Relaxed structures: Pm-3m RbHgF3(110) on Pm-3m RbCaF3(110)

1 cell of RbHgF3(110) on 1 of RbCaF3(110), with [001] along [001]; the film is strained by −2.0% and −2.0% in the plane and +2.7% along its normal. The learned potential PET-MAD placed the film on the substrate, for up to three pairs of terminations. DFT then relaxed up to 6 Å on each side of the interface, with the rest of the substrate held and the rest of the film rigid, and the same atoms of each slab alone.

The interface (6 Ca, 39 F, 7 Hg and 13 Rb atoms), relaxed in r2SCAN+rVV10:
65
Lattice="4.4376 0 0 0 6.2758 0 0 0 53.76" pbc="T T F"
F 2.221 1.979 6.628
F 0.004 5.999 7.528
Ca 2.224 0.092 7.651
Rb 0.003 3.101 7.734
F 2.219 4.557 9.015
F 2.213 1.299 9.462
Ca 2.221 3.124 10.752
F 0.001 3.17 10.774
Rb 0.001 6.248 10.845
F 2.219 1.569 12.344
F 2.219 4.707 12.344
F 0 0 13.912
Ca 2.219 0 13.912
Rb 0 3.138 13.912
F 2.219 1.569 15.481
F 2.219 4.707 15.481
Rb 0 0 17.05
F 0 3.138 17.05
Ca 2.219 3.138 17.05
F 2.219 1.569 18.619
F 2.219 4.707 18.619
Ca 2.218 0.01 20.193
Rb 4.437 3.137 20.157
F 4.437 6.239 20.189
F 2.217 1.732 21.591
F 2.218 4.848 21.892
Ca 2.217 3.129 23.302
F 4.436 3.163 23.32
Rb 0 6.242 23.326
F 2.218 1.327 24.603
F 2.215 4.452 25.088
Hg 2.214 0.024 26.466
Rb 4.432 3.201 26.487
F 4.434 6.231 26.496
F 2.213 1.947 27.731
F 2.213 5.084 28.386
Hg 2.212 3.16 29.637
F 4.432 2.964 29.698
Rb 4.431 0.021 29.804
F 2.212 1.565 31.294
F 2.212 4.703 31.294
Rb 4.431 3.134 32.939
Hg 2.212 6.272 32.939
F 4.431 6.272 32.939
F 2.212 1.565 34.583
F 2.212 4.703 34.583
Hg 2.212 3.134 36.227
F 4.431 3.134 36.227
Rb 4.431 6.272 36.227
F 2.212 1.565 37.872
F 2.212 4.703 37.872
Rb 4.431 3.134 39.516
Hg 2.212 6.272 39.516
F 4.431 6.272 39.516
F 2.212 1.565 41.16
F 2.212 4.703 41.16
Rb 4.431 6.24 42.707
Hg 2.216 3.134 42.823
F 4.435 3.346 42.778
F 2.211 1.256 44.064
F 2.212 4.468 44.741
Rb 4.429 2.935 45.834
F 4.433 5.75 46.035
Hg 2.215 6.228 46.061
F 2.208 1.801 47.063

The strained slab of Pm-3m RbHgF3(110) alone (21 F, 7 Hg and 7 Rb atoms), relaxed in r2SCAN+rVV10:
35
Lattice="4.4376 0 0 0 6.2758 0 0 0 35.84" pbc="T T F"
F 2.224 1.802 7.101
Hg 2.224 6.247 8.126
F 0.005 5.792 8.189
Rb 0.005 2.946 8.303
F 2.224 4.44 9.383
F 2.21 1.273 10.107
Hg 2.216 3.164 11.327
F 4.434 3.357 11.375
Rb 4.432 0 11.477
F 2.211 1.586 12.988
F 2.211 4.724 12.988
Hg 2.211 0.017 14.632
F 4.429 0.017 14.632
Rb 4.429 3.155 14.632
F 2.211 1.586 16.276
F 2.211 4.724 16.276
Rb 4.429 0.017 17.921
Hg 2.211 3.155 17.921
F 4.429 3.155 17.921
F 2.211 1.586 19.565
F 2.211 4.724 19.565
Hg 2.211 0.017 21.209
F 4.429 0.017 21.209
Rb 4.429 3.155 21.209
F 2.211 1.586 22.854
F 2.211 4.724 22.854
Rb 4.43 6.261 24.4
Hg 2.214 3.155 24.516
F 4.434 3.367 24.472
F 2.209 1.277 25.757
F 2.21 4.489 26.435
Rb 4.428 2.956 27.527
F 4.431 5.771 27.728
Hg 2.213 6.249 27.754
F 2.207 1.822 28.756
